Relaxed structures from a DFT study of these cases:
- interstitial C in Rh (Fm-3m)
- a neutral Rh vacancy in Rh (Fm-3m)
- C trapped at a vacancy in Rh (Fm-3m)
- C migration by the interstitial mechanism in Rh (Fm-3m)

They can include metastable forms, forms that only their symmetry keeps from distorting, and reference structures, such as a clean host or a free molecule. Many lattices were held, and may come from another functional. Learned potentials proposed many of the starting structures, and made any amorphous part.

A supercell (1 C and 108 Rh atoms), relaxed in r2SCAN:
109
Lattice="0 -11.4166 0 -11.4166 0 0 0 0 -11.4166" pbc="T T T"
Rh -3.806 -3.807 -11.415
C -9.511 -9.514 -9.515
Rh -7.506 -9.513 -9.514
Rh -3.805 -9.515 -9.513
Rh -0.102 -9.514 -9.514
Rh -5.699 -7.598 -9.513
Rh -1.911 -7.599 -9.514
Rh -9.514 -7.508 -9.513
Rh -7.597 -5.7 -9.514
Rh -3.805 -5.708 -9.514
Rh -0.014 -5.7 -9.514
Rh -9.514 -3.806 -9.514
Rh -5.707 -3.806 -9.514
Rh -1.904 -3.806 -9.514
Rh -7.598 -1.912 -9.513
Rh -3.805 -1.905 -9.514
Rh -0.014 -1.912 -9.514
Rh -9.513 -0.102 -9.514
Rh -5.699 -0.015 -9.514
Rh -1.911 -0.015 -9.514
Rh -5.699 -9.514 -7.597
Rh -1.911 -9.514 -7.598
Rh -7.581 -7.582 -7.581
Rh -3.805 -7.608 -7.607
Rh -0.029 -7.582 -7.582
Rh -9.514 -5.7 -7.597
Rh -5.7 -5.702 -7.608
Rh -1.91 -5.702 -7.608
Rh -7.607 -3.806 -7.607
Rh -3.805 -3.806 -7.612
Rh -0.004 -3.806 -7.607
Rh -9.514 -1.912 -7.599
Rh -5.701 -1.91 -7.608
Rh -1.91 -1.911 -7.609
Rh -7.582 -0.029 -7.582
Rh -3.805 -0.005 -7.607
Rh -0.029 -0.03 -7.581
Rh -9.514 -9.515 -7.508
Rh -7.598 -9.514 -5.699
Rh -3.805 -9.514 -5.707
Rh -0.014 -9.515 -5.699
Rh -9.513 -7.598 -5.699
Rh -5.7 -7.609 -5.701
Rh -1.91 -7.609 -5.701
Rh -7.608 -5.701 -5.7
Rh -3.805 -5.706 -5.705
Rh -0.002 -5.702 -5.701
Rh -9.514 -3.806 -5.707
Rh -5.705 -3.806 -5.705
Rh -1.905 -3.806 -5.705
Rh -7.608 -1.91 -5.701
Rh -3.806 -1.906 -5.705
Rh -0.003 -1.911 -5.701
Rh -9.514 -0.015 -5.699
Rh -5.701 -0.003 -5.701
Rh -1.91 -0.004 -5.701
Rh -9.514 -9.515 -3.805
Rh -5.707 -9.514 -3.806
Rh -1.905 -9.514 -3.805
Rh -7.607 -7.608 -3.805
Rh -3.805 -7.613 -3.805
Rh -0.004 -7.608 -3.805
Rh -9.514 -5.708 -3.806
Rh -5.705 -5.706 -3.805
Rh -1.905 -5.706 -3.806
Rh -11.415 -3.806 -3.806
Rh -7.612 -3.806 -3.805
Rh -3.805 -3.806 -3.805
Rh -9.513 -1.905 -3.805
Rh -5.705 -1.906 -3.806
Rh -1.907 -1.907 -3.805
Rh -7.607 -0.005 -3.806
Rh -3.806 0.001 -3.806
Rh -0.005 -0.006 -3.805
Rh -7.597 -9.515 -1.911
Rh -3.805 -9.514 -1.905
Rh -0.014 -9.515 -1.911
Rh -9.514 -7.599 -1.912
Rh -5.7 -7.609 -1.91
Rh -1.91 -7.609 -1.91
Rh -7.608 -5.701 -1.91
Rh -3.806 -5.706 -1.905
Rh -0.003 -5.702 -1.91
Rh -9.514 -3.806 -1.904
Rh -5.705 -3.807 -1.905
Rh -1.906 -3.806 -1.906
Rh -7.609 -1.911 -1.91
Rh -3.805 -1.907 -1.907
Rh -0.003 -1.911 -1.91
Rh -9.514 -0.015 -1.911
Rh -5.701 -0.004 -1.91
Rh -1.91 -0.004 -1.91
Rh -9.513 -9.514 -0.102
Rh -5.699 -9.515 -0.014
Rh -1.911 -9.515 -0.013
Rh -7.582 -7.582 -0.03
Rh -3.805 -7.608 -0.004
Rh -0.029 -7.583 -0.029
Rh -9.514 -5.7 -0.014
Rh -5.701 -5.702 -0.002
Rh -1.91 -5.702 -0.003
Rh -7.607 -3.806 -0.004
Rh -0.004 -3.806 -0.005
Rh -9.514 -1.912 -0.014
Rh -5.701 -1.911 -0.003
Rh -1.91 -1.91 -0.003
Rh -7.581 -0.03 -0.029
Rh -3.805 -0.005 -0.004
Rh -0.029 -0.029 -0.029

A supercell (1 C and 107 Rh atoms), relaxed in r2SCAN:
108
Lattice="0 -11.4166 0 -11.4166 0 0 0 0 -11.4166" pbc="T T T"
Rh -7.613 -9.514 -9.51
Rh -3.804 -9.514 -9.51
Rh -9.488 -7.588 -9.488
Rh -5.709 -7.609 -9.513
Rh -1.929 -7.588 -9.488
Rh -7.606 -5.703 -9.511
Rh -3.812 -5.703 -9.511
Rh 0 -5.705 -9.505
Rh -9.513 -3.798 -9.513
Rh -5.709 -3.806 -9.511
Rh -1.904 -3.797 -9.513
Rh -7.611 -1.907 -9.513
Rh -3.807 -1.907 -9.513
Rh 0 -1.875 -9.547
Rh -9.512 -0.036 -9.511
Rh -5.709 -0.004 -9.512
Rh -1.906 -0.037 -9.511
Rh -0.001 -9.556 -9.445
Rh -9.511 -9.514 -7.613
Rh -5.708 -9.514 -7.613
Rh -1.907 -9.514 -7.613
Rh -7.607 -7.613 -7.606
Rh -3.811 -7.613 -7.606
Rh 0 -7.594 -7.602
Rh -9.511 -5.703 -7.606
Rh -5.709 -5.707 -7.609
Rh -1.906 -5.703 -7.606
Rh -7.612 -3.803 -7.612
Rh -3.805 -3.803 -7.612
Rh 0 -3.801 -7.616
Rh -9.513 -1.907 -7.61
Rh -5.709 -1.905 -7.607
Rh -1.904 -1.907 -7.61
Rh -7.609 -0.002 -7.609
Rh -3.808 -0.002 -7.608
Rh 0 -0.024 -7.616
Rh -5.709 -11.412 -5.708
Rh -7.613 -9.515 -5.709
Rh -3.804 -9.514 -5.708
Rh 0 -9.516 -5.708
Rh -9.513 -7.609 -5.708
Rh -5.709 -7.612 -5.708
Rh -1.904 -7.609 -5.708
Rh -7.609 -5.707 -5.708
Rh -3.808 -5.707 -5.708
Rh 0 -5.692 -5.708
Rh -9.511 -3.806 -5.708
Rh -5.709 -3.807 -5.708
Rh -1.906 -3.806 -5.709
Rh -7.607 -1.905 -5.708
Rh -3.81 -1.905 -5.708
Rh 0 -1.907 -5.708
Rh -9.512 -0.004 -5.708
Rh -1.905 -0.004 -5.708
Rh -9.51 -9.514 -3.804
Rh -5.709 -9.514 -3.804
Rh -1.907 -9.514 -3.804
Rh -7.607 -7.613 -3.811
Rh -3.811 -7.613 -3.81
Rh 0 -7.594 -3.814
Rh -9.511 -5.703 -3.811
Rh -5.709 -5.707 -3.808
Rh -1.906 -5.703 -3.811
Rh -7.612 -3.803 -3.805
Rh -3.805 -3.803 -3.805
Rh 0 -3.801 -3.801
Rh -9.513 -1.907 -3.806
Rh -5.709 -1.905 -3.81
Rh -1.904 -1.907 -3.806
Rh -7.609 -0.002 -3.808
Rh -3.809 -0.002 -3.808
Rh 0 -0.024 -3.8
Rh 0 -9.556 -1.972
Rh -7.613 -9.514 -1.907
Rh -3.805 -9.514 -1.907
Rh -9.488 -7.588 -1.929
Rh -5.709 -7.609 -1.904
Rh -1.929 -7.588 -1.929
Rh -7.606 -5.703 -1.906
Rh -3.811 -5.703 -1.906
Rh 0 -5.705 -1.911
Rh -9.513 -3.797 -1.904
Rh -5.709 -3.806 -1.906
Rh -1.904 -3.797 -1.904
Rh -7.611 -1.907 -1.904
Rh -3.807 -1.907 -1.904
Rh 0 -1.875 -1.87
Rh -9.511 -0.037 -1.905
Rh -5.709 -0.004 -1.905
Rh -1.906 -0.037 -1.905
Rh -9.445 -9.556 0
Rh -1.972 -9.556 -0.001
C 0 -9.568 0
Rh -5.709 -9.516 0
Rh -7.603 -7.593 0
Rh -3.815 -7.593 0
Rh 0 -7.546 0
Rh -9.506 -5.705 0
Rh -5.709 -5.692 0
Rh -1.912 -5.705 0
Rh -7.616 -3.801 0
Rh -3.801 -3.8 0
Rh 0 -3.788 0
Rh -9.547 -1.875 0
Rh -5.709 -1.907 0
Rh -1.87 -1.875 0
Rh -7.617 -0.024 0
Rh -3.801 -0.024 0
